Relaxed structures from a DFT study of an adlayer of NH on Si-terminated IrSi(011) (axes b < a < c)

They can include metastable forms and reference structures, such as a clean host or a free molecule. Learned potentials proposed many of the starting structures, and made any amorphous part.

A slab (H16Ir48N16Si48), relaxed in rev-vdW-DF2 with the first 48 atoms held:
128
Lattice="13.176 0 0 -5.5698 11.9409 0 0 0 25" pbc="T T F"
Si 6.923 2.416 6
Si -0.296 2.818 6
Si 2.237 5.401 6
Si 8.194 5.803 6
Si -2.449 8.386 6
Si 3.507 8.788 6
Si 6.04 11.371 6
Si -1.179 11.774 6
Ir 0.398 0.6 6.788
Ir 4.62 2.107 6.788
Ir 8.888 3.585 6.788
Ir -0.066 5.092 6.788
Ir 4.201 6.571 6.788
Ir 8.423 8.078 6.788
Ir -0.485 9.556 6.788
Ir 3.737 11.063 6.788
Ir 6.696 0.194 7.05
Ir 10.963 1.672 7.05
Ir 2.009 3.179 7.05
Ir 6.277 4.657 7.05
Ir -2.677 6.164 7.05
Ir 1.59 7.643 7.05
Ir 5.812 9.15 7.05
Ir -3.096 10.628 7.05
Si 2.703 0.961 7.837
Si 8.66 1.364 7.837
Si 11.193 3.947 7.837
Si 3.973 4.349 7.837
Si 6.506 6.932 7.837
Si -0.713 7.334 7.837
Si 1.82 9.917 7.837
Si 7.777 10.319 7.837
Si 12.434 0.724 8.916
Si 5.215 1.126 8.916
Si 7.747 3.709 8.916
Si 0.528 4.111 8.916
Si 3.061 6.694 8.916
Si 9.018 7.096 8.916
Si -1.625 9.68 8.916
Si 4.331 10.082 8.916
Ir 10.131 0.415 9.704
Ir 1.222 1.894 9.704
Ir 5.444 3.401 9.704
Ir 9.712 4.879 9.704
Ir 0.758 6.386 9.704
Ir 5.025 7.864 9.704
Ir -3.929 9.371 9.704
Ir 0.339 10.849 9.704
Ir 7.517 1.526 9.939
Ir 11.761 2.9 9.921
Ir 2.835 4.522 9.949
Ir -1.841 7.495 9.943
Ir 2.394 8.879 9.934
Ir 6.631 10.476 9.942
Ir -2.288 11.858 9.906
Ir 7.111 5.934 10.02
Si 3.47 2.265 10.612
Si -1.194 5.246 10.591
Si 2.611 11.227 10.616
Si 7.297 8.242 10.713
Si -4.57 11.64 10.729
Si 9.523 2.634 10.825
Si 4.84 5.612 10.759
Si 0.181 8.58 10.839
Si -0.026 1.878 11.813
Si 5.88 2.29 11.832
Si 3.772 7.851 11.828
Si -3.394 8.254 11.788
Si -0.865 10.759 11.83
Si 5.054 11.358 11.835
Si 8.437 4.8 11.861
Si 1.228 5.426 11.851
Ir 1.919 3.095 12.261
Ir -2.74 5.944 12.321
Ir 6.635 0.013 12.359
Ir 5.806 9.006 12.439
Ir 3.932 1.044 12.517
Ir -0.634 4.146 12.527
Ir 3.192 10.119 12.542
Ir -3.268 10.548 12.473
Ir 10.849 1.701 12.649
Ir 6.104 4.546 12.574
Ir 8.153 2.603 12.713
Ir 3.523 5.642 12.71
Ir 7.888 7.028 12.681
Ir 1.501 7.679 12.731
Ir -1.18 8.609 12.726
Ir 7.306 11.66 12.659
Si 5.594 6.83 13.469
N 2.765 3.915 13.918
N -1.895 6.962 13.927
Si 1.162 9.878 13.932
N 7.492 0.977 13.969
Si 10.542 3.933 13.963
Si 8.422 9.545 14.044
N 6.748 10.013 14.045
Si 3.99 2.66 14.227
Si -0.645 5.767 14.25
Si 3.209 11.745 14.239
Si 2.226 0.528 14.305
N 0.517 0.752 14.292
H 0.122 1.686 14.434
N 5.479 3.575 14.397
N 10.256 0.68 14.471
N 8.965 3.464 14.459
N 0.83 6.666 14.508
N 8.624 7.901 14.503
N -0.434 9.517 14.513
H 2.147 4.341 14.62
N 4.358 6.4 14.588
H -2.658 7.241 14.57
H 6.871 1.341 14.7
H -0.897 10.417 14.712
N -3.462 10.662 14.686
H 6.211 10.504 14.768
H 8.326 4.157 14.865
H 3.751 7.165 14.912
H 5.334 4.35 15.064
H -2.673 10.155 15.107
H 10.137 1.405 15.192
N -1.558 4.577 15.229
H 0.669 7.387 15.226
N 2.29 10.528 15.186
H 7.995 7.64 15.272
N 3.216 1.507 15.38
H 2.542 10.053 16.054
H -1.678 4.499 16.241
H 3.039 1.643 16.38

A slab (H16Ir48N16Si48), relaxed in rev-vdW-DF2 with the first 48 atoms held:
128
Lattice="13.176 0 0 -5.5698 11.9409 0 0 0 25" pbc="T T F"
Si 6.923 2.416 6
Si -0.296 2.818 6
Si 2.237 5.401 6
Si 8.194 5.803 6
Si -2.449 8.386 6
Si 3.507 8.788 6
Si 6.04 11.371 6
Si -1.179 11.774 6
Ir 0.398 0.6 6.788
Ir 4.62 2.107 6.788
Ir 8.888 3.585 6.788
Ir -0.066 5.092 6.788
Ir 4.201 6.571 6.788
Ir 8.423 8.078 6.788
Ir -0.485 9.556 6.788
Ir 3.737 11.063 6.788
Ir 6.696 0.194 7.05
Ir 10.963 1.672 7.05
Ir 2.009 3.179 7.05
Ir 6.277 4.657 7.05
Ir -2.677 6.164 7.05
Ir 1.59 7.643 7.05
Ir 5.812 9.15 7.05
Ir -3.096 10.628 7.05
Si 2.703 0.961 7.837
Si 8.66 1.364 7.837
Si 11.193 3.947 7.837
Si 3.973 4.349 7.837
Si 6.506 6.932 7.837
Si -0.713 7.334 7.837
Si 1.82 9.917 7.837
Si 7.777 10.319 7.837
Si 12.434 0.724 8.916
Si 5.215 1.126 8.916
Si 7.747 3.709 8.916
Si 0.528 4.111 8.916
Si 3.061 6.694 8.916
Si 9.018 7.096 8.916
Si -1.625 9.68 8.916
Si 4.331 10.082 8.916
Ir 10.131 0.415 9.704
Ir 1.222 1.894 9.704
Ir 5.444 3.401 9.704
Ir 9.712 4.879 9.704
Ir 0.758 6.386 9.704
Ir 5.025 7.864 9.704
Ir -3.929 9.371 9.704
Ir 0.339 10.849 9.704
Ir 7.517 1.516 9.944
Ir 11.773 2.902 9.859
Ir 2.834 4.522 9.9
Ir -1.845 7.481 9.93
Ir 2.396 8.878 9.938
Ir 6.628 10.464 9.937
Ir -2.284 11.856 9.895
Ir 7.104 5.93 10.02
Si 3.464 2.267 10.582
Si -1.185 5.219 10.57
Si 2.609 11.216 10.63
Si 7.293 8.236 10.717
Si -4.574 11.692 10.713
Si 9.559 2.628 10.819
Si 4.816 5.611 10.766
Si 0.183 8.561 10.816
Si 5.883 2.268 11.814
Si 8.443 4.781 11.849
Si 1.213 5.444 11.847
Si 3.768 7.829 11.84
Si -3.388 8.223 11.766
Si -0.871 10.73 11.818
Si 5.011 11.312 11.83
Ir 1.965 3.147 12.219
Ir -2.727 5.914 12.289
Ir -3.261 10.523 12.425
Ir 1.055 11.929 12.383
Ir 3.926 1.021 12.486
Si 0.113 1.81 12.5
Ir -0.621 4.1 12.506
Ir 6.103 4.527 12.549
Ir 5.8 8.975 12.467
Ir 10.874 1.621 12.621
Ir 3.16 10.083 12.572
Ir 7.276 11.462 12.602
Ir 8.165 2.574 12.695
Ir 3.511 5.628 12.75
Ir 7.9 7.005 12.668
Ir 1.487 7.646 12.734
Ir -1.164 8.568 12.705
Si 5.608 6.785 13.47
N 2.799 3.904 13.932
Si 10.594 3.88 13.945
N -1.844 6.916 13.884
Si 1.059 10.043 13.948
N 0.567 0.854 14.046
N 7.551 0.97 13.957
Si 8.466 9.512 14.024
N 6.762 9.944 14.08
Si 2.314 0.492 14.24
Si 4.013 2.631 14.206
Si -0.627 5.707 14.267
Si 3.251 11.719 14.255
N 9.002 3.439 14.416
N 5.51 3.53 14.377
N 10.32 0.603 14.527
H -2.607 7.202 14.528
N 8.674 7.871 14.486
N -0.483 9.443 14.492
N 4.376 6.411 14.621
N 0.787 6.676 14.572
H 6.947 1.337 14.703
H 2.125 4.162 14.66
N -3.436 10.665 14.674
H 8.375 4.138 14.832
H 6.212 10.448 14.786
H -0.045 0.973 14.864
H 3.837 7.247 14.896
H 1.605 6.217 14.989
H -2.565 10.211 15.011
H 5.388 4.289 15.065
H -0.317 8.649 15.136
H 10.176 1.361 15.209
N 2.233 10.565 15.207
N -1.558 4.546 15.25
H 8.055 7.613 15.264
N 3.195 1.505 15.362
H 2.487 10.009 16.025
H -1.833 4.632 16.232
H 2.998 1.646 16.357

A slab (H16Ir48N16Si48), relaxed in rev-vdW-DF2 with the first 48 atoms held:
128
Lattice="13.176 0 0 -5.5698 11.9409 0 0 0 25" pbc="T T F"
Si 6.923 2.416 6
Si -0.296 2.818 6
Si 2.237 5.401 6
Si 8.194 5.803 6
Si -2.449 8.386 6
Si 3.507 8.788 6
Si 6.04 11.371 6
Si -1.179 11.774 6
Ir 0.398 0.6 6.788
Ir 4.62 2.107 6.788
Ir 8.888 3.585 6.788
Ir -0.066 5.092 6.788
Ir 4.201 6.571 6.788
Ir 8.423 8.078 6.788
Ir -0.485 9.556 6.788
Ir 3.737 11.063 6.788
Ir 6.696 0.194 7.05
Ir 10.963 1.672 7.05
Ir 2.009 3.179 7.05
Ir 6.277 4.657 7.05
Ir -2.677 6.164 7.05
Ir 1.59 7.643 7.05
Ir 5.812 9.15 7.05
Ir -3.096 10.628 7.05
Si 2.703 0.961 7.837
Si 8.66 1.364 7.837
Si 11.193 3.947 7.837
Si 3.973 4.349 7.837
Si 6.506 6.932 7.837
Si -0.713 7.334 7.837
Si 1.82 9.917 7.837
Si 7.777 10.319 7.837
Si 12.434 0.724 8.916
Si 5.215 1.126 8.916
Si 7.747 3.709 8.916
Si 0.528 4.111 8.916
Si 3.061 6.694 8.916
Si 9.018 7.096 8.916
Si -1.625 9.68 8.916
Si 4.331 10.082 8.916
Ir 10.131 0.415 9.704
Ir 1.222 1.894 9.704
Ir 5.444 3.401 9.704
Ir 9.712 4.879 9.704
Ir 0.758 6.386 9.704
Ir 5.025 7.864 9.704
Ir -3.929 9.371 9.704
Ir 0.339 10.849 9.704
Ir 7.523 1.537 9.946
Ir 11.769 2.906 9.93
Ir 2.836 4.522 9.945
Ir 7.083 5.891 9.93
Ir -1.85 7.508 9.945
Ir 2.396 8.876 9.93
Ir 6.639 10.493 9.945
Ir -2.29 11.861 9.929
Si 3.488 2.273 10.613
Si -1.199 5.258 10.613
Si 7.291 8.243 10.614
Si 2.605 11.228 10.613
Si 9.534 2.635 10.825
Si 4.848 5.62 10.825
Si 0.161 8.605 10.825
Si -4.526 11.59 10.825
Si -0.032 1.838 11.846
Si 5.932 2.394 11.829
Si 8.457 4.823 11.846
Si 1.245 5.378 11.829
Si 3.771 7.808 11.846
Si -3.441 8.363 11.829
Si -0.916 10.794 11.846
Si 5.048 11.349 11.829
Ir 6.625 0.018 12.346
Ir 1.938 3.003 12.346
Ir -2.748 5.987 12.347
Ir 5.741 8.973 12.347
Ir 4.057 1.151 12.533
Ir -0.63 4.136 12.533
Ir 7.86 7.122 12.533
Ir 3.173 10.107 12.533
Ir 10.839 1.699 12.66
Ir 8.165 2.649 12.717
Ir 6.153 4.684 12.661
Ir 3.479 5.633 12.716
Ir 1.466 7.669 12.66
Ir -1.208 8.619 12.716
Ir -3.221 10.654 12.659
Ir 7.282 11.604 12.716
Si 2.018 0.987 13.929
N 7.48 1.009 13.945
N 2.793 3.994 13.945
Si 10.508 3.972 13.929
N -1.893 6.979 13.944
Si 5.821 6.958 13.929
Si 1.134 9.943 13.928
N 6.597 9.964 13.945
Si 4.066 2.801 14.219
Si -0.62 5.786 14.219
Si 7.869 8.771 14.22
Si 3.183 11.758 14.218
N 0.473 0.488 14.488
N 10.218 0.717 14.476
N 8.962 3.474 14.489
N 5.531 3.701 14.476
N 4.276 6.458 14.489
N 0.845 6.686 14.476
N -0.411 9.444 14.488
N -3.842 9.671 14.476
H 6.862 1.358 14.685
H 2.175 4.343 14.685
H -2.51 7.328 14.685
H 5.98 10.314 14.685
H -0.171 1.18 14.891
H 8.318 4.167 14.89
H 3.632 7.149 14.892
H -1.055 10.135 14.892
H 10.017 1.474 15.148
H 5.33 4.458 15.148
H 0.644 7.444 15.148
H -4.042 10.428 15.148
N 3.135 1.612 15.187
N -1.552 4.598 15.187
N 6.938 7.583 15.188
N 2.253 10.568 15.185
H 3.285 1.234 16.122
H -1.397 4.215 16.12
H 7.093 7.199 16.12
H 2.405 10.188 16.119

A slab (H16Ir48N16Si48), relaxed in rev-vdW-DF2 with the first 48 atoms held:
128
Lattice="13.176 0 0 -5.5698 11.9409 0 0 0 25" pbc="T T F"
Si 6.923 2.416 6
Si -0.296 2.818 6
Si 2.237 5.401 6
Si 8.194 5.803 6
Si -2.449 8.386 6
Si 3.507 8.788 6
Si 6.04 11.371 6
Si -1.179 11.774 6
Ir 0.398 0.6 6.788
Ir 4.62 2.107 6.788
Ir 8.888 3.585 6.788
Ir -0.066 5.092 6.788
Ir 4.201 6.571 6.788
Ir 8.423 8.078 6.788
Ir -0.485 9.556 6.788
Ir 3.737 11.063 6.788
Ir 6.696 0.194 7.05
Ir 10.963 1.672 7.05
Ir 2.009 3.179 7.05
Ir 6.277 4.657 7.05
Ir -2.677 6.164 7.05
Ir 1.59 7.643 7.05
Ir 5.812 9.15 7.05
Ir -3.096 10.628 7.05
Si 2.703 0.961 7.837
Si 8.66 1.364 7.837
Si 11.193 3.947 7.837
Si 3.973 4.349 7.837
Si 6.506 6.932 7.837
Si -0.713 7.334 7.837
Si 1.82 9.917 7.837
Si 7.777 10.319 7.837
Si 12.434 0.724 8.916
Si 5.215 1.126 8.916
Si 7.747 3.709 8.916
Si 0.528 4.111 8.916
Si 3.061 6.694 8.916
Si 9.018 7.096 8.916
Si -1.625 9.68 8.916
Si 4.331 10.082 8.916
Ir 10.131 0.415 9.704
Ir 1.222 1.894 9.704
Ir 5.444 3.401 9.704
Ir 9.712 4.879 9.704
Ir 0.758 6.386 9.704
Ir 5.025 7.864 9.704
Ir -3.929 9.371 9.704
Ir 0.339 10.849 9.704
Ir 11.771 2.906 9.931
Ir 2.841 4.527 9.946
Ir 7.082 5.888 9.925
Ir -1.849 7.51 9.945
Ir 2.398 8.875 9.926
Ir -2.288 11.858 9.924
Ir 7.528 1.544 9.951
Ir 6.644 10.505 9.96
Si 3.488 2.269 10.62
Si -1.201 5.259 10.612
Si 7.283 8.245 10.602
Si 2.599 11.233 10.599
Si 9.546 2.63 10.836
Si 4.856 5.622 10.821
Si 0.163 8.607 10.826
Si -4.507 11.589 10.826
Si 8.477 4.819 11.846
Si 1.254 5.383 11.835
Si 3.788 7.818 11.84
Si -3.447 8.36 11.841
Si 5.051 11.376 11.843
Si -0.011 1.847 11.859
Si 5.939 2.382 11.852
Si -0.921 10.783 11.853
Ir 6.62 0.02 12.326
Ir 1.959 3.029 12.342
Ir -2.746 6.007 12.341
Ir 5.736 9.039 12.296
Ir 4.05 1.131 12.539
Ir -0.627 4.139 12.529
Ir 7.83 7.109 12.517
Ir 3.173 10.109 12.514
Ir 10.856 1.706 12.691
Ir 8.183 2.657 12.731
Ir 6.177 4.674 12.668
Ir 3.503 5.648 12.704
Ir 1.475 7.666 12.655
Ir -1.198 8.609 12.722
Ir -3.23 10.625 12.668
Ir 7.307 11.617 12.714
N 7.488 0.989 13.937
N 2.871 4.002 13.927
N 6.576 9.922 13.938
Si 2.073 0.996 13.971
Si 10.545 3.935 13.954
N -1.889 6.975 13.953
Si 1.188 9.91 13.958
Si 5.998 6.712 14.09
Si -0.624 5.77 14.231
Si 7.83 8.707 14.245
Si 3.183 11.722 14.232
Si 4.09 2.775 14.277
N 4.33 6.577 14.383
N 0.507 0.496 14.48
N 10.217 0.696 14.485
N 8.96 3.518 14.509
N 5.518 3.708 14.54
N 0.852 6.666 14.465
N -0.386 9.454 14.475
N -3.879 9.637 14.46
H 5.948 10.325 14.643
H 6.838 1.233 14.689
H 2.265 4.366 14.671
H -2.518 7.324 14.685
H 8.402 4.331 14.805
H 3.746 7.301 14.81
H -0.132 1.192 14.886
H -1.018 10.156 14.877
H 6.343 3.26 14.95
H -4.056 10.39 15.141
H 10.043 1.428 15.189
N -1.534 4.579 15.209
H 0.688 7.411 15.159
N 2.266 10.551 15.226
N 3.14 1.623 15.256
N 6.993 7.521 15.306
H -1.571 4.409 16.215
H 2.136 10.487 16.237
H 2.975 1.588 16.264
H 6.768 7.601 16.301

A slab (H20Ir48N20Si48), relaxed in rev-vdW-DF2 with the first 48 atoms held:
136
Lattice="13.176 0 0 -5.5698 11.9409 0 0 0 25" pbc="T T F"
Si 6.923 2.416 6
Si -0.296 2.818 6
Si 2.237 5.401 6
Si 8.194 5.803 6
Si -2.449 8.386 6
Si 3.507 8.788 6
Si 6.04 11.371 6
Si -1.179 11.774 6
Ir 0.398 0.6 6.788
Ir 4.62 2.107 6.788
Ir 8.888 3.585 6.788
Ir -0.066 5.092 6.788
Ir 4.201 6.571 6.788
Ir 8.423 8.078 6.788
Ir -0.485 9.556 6.788
Ir 3.737 11.063 6.788
Ir 6.696 0.194 7.05
Ir 10.963 1.672 7.05
Ir 2.009 3.179 7.05
Ir 6.277 4.657 7.05
Ir -2.677 6.164 7.05
Ir 1.59 7.643 7.05
Ir 5.812 9.15 7.05
Ir -3.096 10.628 7.05
Si 2.703 0.961 7.837
Si 8.66 1.364 7.837
Si 11.193 3.947 7.837
Si 3.973 4.349 7.837
Si 6.506 6.932 7.837
Si -0.713 7.334 7.837
Si 1.82 9.917 7.837
Si 7.777 10.319 7.837
Si 12.434 0.724 8.916
Si 5.215 1.126 8.916
Si 7.747 3.709 8.916
Si 0.528 4.111 8.916
Si 3.061 6.694 8.916
Si 9.018 7.096 8.916
Si -1.625 9.68 8.916
Si 4.331 10.082 8.916
Ir 10.131 0.415 9.704
Ir 1.222 1.894 9.704
Ir 5.444 3.401 9.704
Ir 9.712 4.879 9.704
Ir 0.758 6.386 9.704
Ir 5.025 7.864 9.704
Ir -3.929 9.371 9.704
Ir 0.339 10.849 9.704
Ir 7.461 1.45 9.829
Ir 2.841 4.534 9.911
Ir -2.286 11.854 9.883
Ir 11.773 2.947 9.995
Ir 6.647 10.419 9.988
Ir 7.092 5.958 10.077
Ir -1.843 7.447 10.062
Ir 2.415 8.897 10.067
Si 3.466 2.272 10.557
Si 9.465 2.641 10.586
Si 2.629 11.242 10.677
Si -4.57 11.639 10.703
Si -1.166 5.233 10.765
Si 4.807 5.621 10.839
Si 7.327 8.241 10.825
Si 0.187 8.57 10.853
Si 5.131 11.136 11.695
Si -0.026 1.884 11.767
Si 5.765 2.262 11.835
Si 8.424 4.851 11.837
Si -3.373 8.193 11.805
Si -0.837 10.777 11.799
Si 1.168 5.437 11.865
Si 3.816 7.822 11.856
Ir 1.928 3.109 12.168
Ir 6.66 0.111 12.348
Ir 10.63 1.411 12.323
Ir 8.115 2.6 12.423
Ir -3.232 10.549 12.389
Ir 3.847 1.005 12.469
Ir -2.72 5.873 12.529
Ir 6.06 4.472 12.606
Ir 5.817 9.049 12.627
Ir 3.235 10.188 12.625
Ir -0.688 3.977 12.74
Ir 7.368 11.715 12.658
Ir 7.931 7.086 12.785
Ir -1.117 8.674 12.78
Ir 3.488 5.575 12.867
Ir 1.542 7.632 13.04
N 3.977 11.92 13.751
N 11.113 2.699 13.869
N 2.745 3.794 13.87
N 6.519 6.002 14.012
N -1.597 6.962 13.978
Si 8.689 9.488 14.049
N 7.064 10.09 14.002
N 1.933 9.377 14.087
Si 3.984 2.555 14.224
Si 9.48 3.321 14.17
Si -0.047 6.21 14.232
Si 2.235 0.517 14.325
N 0.515 0.781 14.341
Si 8.041 0.803 14.331
H 0.334 1.793 14.299
Si 4.982 6.804 14.255
Si 0.75 10.68 14.255
N 5.503 3.405 14.394
N 9.818 4.979 14.41
N 4.999 8.487 14.469
H 4.642 11.629 14.482
H 2.046 4.085 14.572
N -0.062 4.541 14.612
N 8.763 7.863 14.588
N -0.741 9.789 14.557
N -3.298 10.687 14.631
H 11.581 2.222 14.65
H -2.274 7.141 14.735
H 6.946 5.546 14.829
H 9.161 5.638 14.834
H -2.298 10.334 14.831
H 2.528 9.133 14.893
H 6.612 10.433 14.857
N 1.195 7.055 15.047
H 5.31 4.162 15.072
N 3.887 5.818 15.069
H 5.616 8.802 15.227
N 8.675 2.187 15.288
H -0.821 4.314 15.271
H -0.603 9.108 15.317
N 3.203 1.491 15.412
H 3.016 6.283 15.388
H 8.091 7.702 15.352
N 1.5 11.767 15.417
H 0.99 7.917 15.561
H 7.962 2.581 15.912
H 2.989 1.688 16.393
H 1.723 11.586 16.399

A slab (H20Ir48N20Si48), relaxed in rev-vdW-DF2 with the first 48 atoms held:
136
Lattice="13.176 0 0 -5.5698 11.9409 0 0 0 25" pbc="T T F"
Si 6.923 2.416 6
Si -0.296 2.818 6
Si 2.237 5.401 6
Si 8.194 5.803 6
Si -2.449 8.386 6
Si 3.507 8.788 6
Si 6.04 11.371 6
Si -1.179 11.774 6
Ir 0.398 0.6 6.788
Ir 4.62 2.107 6.788
Ir 8.888 3.585 6.788
Ir -0.066 5.092 6.788
Ir 4.201 6.571 6.788
Ir 8.423 8.078 6.788
Ir -0.485 9.556 6.788
Ir 3.737 11.063 6.788
Ir 6.696 0.194 7.05
Ir 10.963 1.672 7.05
Ir 2.009 3.179 7.05
Ir 6.277 4.657 7.05
Ir -2.677 6.164 7.05
Ir 1.59 7.643 7.05
Ir 5.812 9.15 7.05
Ir -3.096 10.628 7.05
Si 2.703 0.961 7.837
Si 8.66 1.364 7.837
Si 11.193 3.947 7.837
Si 3.973 4.349 7.837
Si 6.506 6.932 7.837
Si -0.713 7.334 7.837
Si 1.82 9.917 7.837
Si 7.777 10.319 7.837
Si 12.434 0.724 8.916
Si 5.215 1.126 8.916
Si 7.747 3.709 8.916
Si 0.528 4.111 8.916
Si 3.061 6.694 8.916
Si 9.018 7.096 8.916
Si -1.625 9.68 8.916
Si 4.331 10.082 8.916
Ir 10.131 0.415 9.704
Ir 1.222 1.894 9.704
Ir 5.444 3.401 9.704
Ir 9.712 4.879 9.704
Ir 0.758 6.386 9.704
Ir 5.025 7.864 9.704
Ir -3.929 9.371 9.704
Ir 0.339 10.849 9.704
Ir 7.468 1.453 9.859
Ir -1.37 2.962 9.943
Ir 2.845 4.53 9.902
Ir -2.29 11.85 9.885
Ir -1.86 7.451 10.039
Ir 6.631 10.44 10.01
Ir 7.087 5.932 10.076
Ir 2.42 8.902 10.094
Si 3.485 2.256 10.556
Si 9.487 2.643 10.581
Si -1.197 5.268 10.662
Si 2.625 11.231 10.728
Si -4.581 11.635 10.697
Si 4.803 5.628 10.847
Si 7.316 8.234 10.787
Si 0.182 8.56 10.85
Si 0.065 1.911 11.767
Si 5.802 2.224 11.839
Si 8.375 4.76 11.848
Si 1.223 5.422 11.822
Si -3.414 8.166 11.786
Si -0.869 10.737 11.776
Si 5.102 11.302 11.792
Si 3.795 7.834 11.888
Ir 2.001 3.11 12.181
Ir 10.849 1.636 12.327
Ir 6.628 0.054 12.422
Ir 8.162 2.457 12.438
Ir -3.266 10.543 12.379
Ir 3.872 0.983 12.48
Ir -0.611 4.048 12.533
Ir 10.419 5.78 12.486
Ir 5.815 9.08 12.536
Ir 6.05 4.432 12.601
Ir 7.909 7.072 12.75
Ir -1.201 8.604 12.731
Ir 3.227 10.216 12.737
Ir 7.361 11.754 12.676
Ir 3.494 5.566 12.872
Ir 1.47 7.572 12.984
N 2.767 3.778 13.905
N -1.693 6.899 13.933
N 7.032 10.1 13.929
N 6.519 5.981 13.991
N 1.751 9.378 13.982
Si 8.637 9.455 14.022
Si 3.991 2.52 14.246
Si 9.486 3.109 14.219
Si -0.13 6.163 14.195
Si 2.224 0.492 14.33
N 0.52 0.82 14.344
H 0.365 1.837 14.295
N 10.833 2.059 14.261
N 9.864 4.768 14.34
Si 5.005 6.795 14.29
Si 0.471 10.6 14.26
N 5.497 3.406 14.433
N 3.619 11.364 14.438
H 4.502 11.882 14.356
Si 7.799 0.495 14.518
N -0.196 4.486 14.519
N 5.205 8.443 14.465
H 2.061 4.062 14.6
N 8.72 7.831 14.572
N -0.933 9.621 14.556
N -3.371 10.662 14.621
H -2.38 7.133 14.668
H 6.984 5.562 14.806
H 4.465 9.044 14.842
H -2.385 10.257 14.828
H 6.506 10.266 14.794
H 11.63 1.9 14.879
N 8.123 2.197 14.949
H 9.334 5.429 14.913
H 2.265 9.175 14.855
H 7.196 2.693 15.028
H -1.087 4.301 15.007
N 1.129 7 14.995
H 5.247 4.185 15.068
N 3.87 5.841 15.075
H 8.011 7.685 15.306
H -0.777 8.939 15.311
N 3.203 1.45 15.42
H 2.991 6.292 15.385
H 0.913 7.851 15.525
N 1.021 11.669 15.528
H 2.995 1.631 16.405
H 1.198 11.402 16.5

A slab (H20Ir48N20Si48), relaxed in rev-vdW-DF2 with the first 48 atoms held:
136
Lattice="13.176 0 0 -5.5698 11.9409 0 0 0 25" pbc="T T F"
Si 6.923 2.416 6
Si -0.296 2.818 6
Si 2.237 5.401 6
Si 8.194 5.803 6
Si -2.449 8.386 6
Si 3.507 8.788 6
Si 6.04 11.371 6
Si -1.179 11.774 6
Ir 0.398 0.6 6.788
Ir 4.62 2.107 6.788
Ir 8.888 3.585 6.788
Ir -0.066 5.092 6.788
Ir 4.201 6.571 6.788
Ir 8.423 8.078 6.788
Ir -0.485 9.556 6.788
Ir 3.737 11.063 6.788
Ir 6.696 0.194 7.05
Ir 10.963 1.672 7.05
Ir 2.009 3.179 7.05
Ir 6.277 4.657 7.05
Ir -2.677 6.164 7.05
Ir 1.59 7.643 7.05
Ir 5.812 9.15 7.05
Ir -3.096 10.628 7.05
Si 2.703 0.961 7.837
Si 8.66 1.364 7.837
Si 11.193 3.947 7.837
Si 3.973 4.349 7.837
Si 6.506 6.932 7.837
Si -0.713 7.334 7.837
Si 1.82 9.917 7.837
Si 7.777 10.319 7.837
Si 12.434 0.724 8.916
Si 5.215 1.126 8.916
Si 7.747 3.709 8.916
Si 0.528 4.111 8.916
Si 3.061 6.694 8.916
Si 9.018 7.096 8.916
Si -1.625 9.68 8.916
Si 4.331 10.082 8.916
Ir 10.131 0.415 9.704
Ir 1.222 1.894 9.704
Ir 5.444 3.401 9.704
Ir 9.712 4.879 9.704
Ir 0.758 6.386 9.704
Ir 5.025 7.864 9.704
Ir -3.929 9.371 9.704
Ir 0.339 10.849 9.704
Ir 7.454 1.439 9.823
Ir 2.84 4.52 9.899
Ir -2.292 11.853 9.887
Ir 2.435 8.925 10.012
Ir 6.644 10.417 9.99
Ir -1.38 2.977 10.052
Ir 7.086 5.952 10.065
Ir -1.847 7.446 10.053
Si 3.462 2.272 10.57
Si 9.475 2.636 10.563
Si 2.63 11.249 10.682
Si -4.587 11.645 10.72
Si -1.175 5.256 10.793
Si 4.804 5.614 10.829
Si 7.327 8.236 10.821
Si 0.189 8.592 10.822
Si 5.112 11.113 11.693
Si -0.009 1.885 11.798
Si 5.768 2.233 11.827
Si 8.381 4.814 11.807
Si 1.189 5.392 11.845
Si -3.383 8.197 11.791
Si -0.851 10.761 11.798
Si 3.883 7.82 11.856
Ir 1.929 3.103 12.198
Ir 10.634 1.39 12.298
Ir 6.655 0.07 12.366
Ir 8.118 2.558 12.387
Ir -3.239 10.554 12.387
Ir 3.85 0.988 12.47
Ir 10.393 5.847 12.51
Ir 6.061 4.444 12.584
Ir 5.838 9.05 12.636
Ir 3.218 10.172 12.634
Ir 1.604 7.716 12.707
Ir -1.141 8.646 12.742
Ir 7.354 11.711 12.696
Ir -0.714 4.023 12.836
Ir 3.497 5.555 12.845
Ir 7.936 7.077 12.768
N 3.985 11.892 13.729
N 11.099 2.655 13.866
N 2.759 3.779 13.89
N 6.543 5.98 13.984
N -1.718 6.939 13.994
N 7.092 10.084 14.005
Si 9.445 3.259 14.131
N 1.97 9.246 14.08
Si 8.705 9.476 14.052
Si 3.999 2.534 14.228
Si -0.328 5.941 14.229
Si 0.783 10.573 14.239
Si 2.253 0.508 14.339
Si 8.031 0.729 14.328
H 0.363 1.795 14.318
N 9.53 4.965 14.296
Si 5.034 6.784 14.282
N 0.535 0.78 14.357
N 5.52 3.384 14.376
H 4.671 11.607 14.443
N 1.106 6.81 14.502
N -0.718 9.707 14.536
H 11.576 2.143 14.618
H 2.103 4.091 14.619
H -2.468 7.235 14.648
N 8.801 7.851 14.568
N 5.21 8.437 14.564
N -3.276 10.675 14.628
H 7.088 5.563 14.751
H 4.334 8.913 14.798
H -2.283 10.313 14.822
N -0.281 4.383 14.923
H 2.406 8.873 14.934
H 6.581 10.189 14.889
N 3.884 5.822 15.037
H 5.374 4.134 15.071
H 9.979 5.393 15.112
H 0.961 7.56 15.19
N 8.639 2.137 15.264
H 2.997 6.258 15.329
H 8.153 7.646 15.34
H -0.596 9.011 15.287
N 3.227 1.476 15.426
H -1.112 4.052 15.423
N 1.545 11.642 15.415
H 7.893 2.558 15.831
H 3 1.687 16.401
H 1.764 11.468 16.398
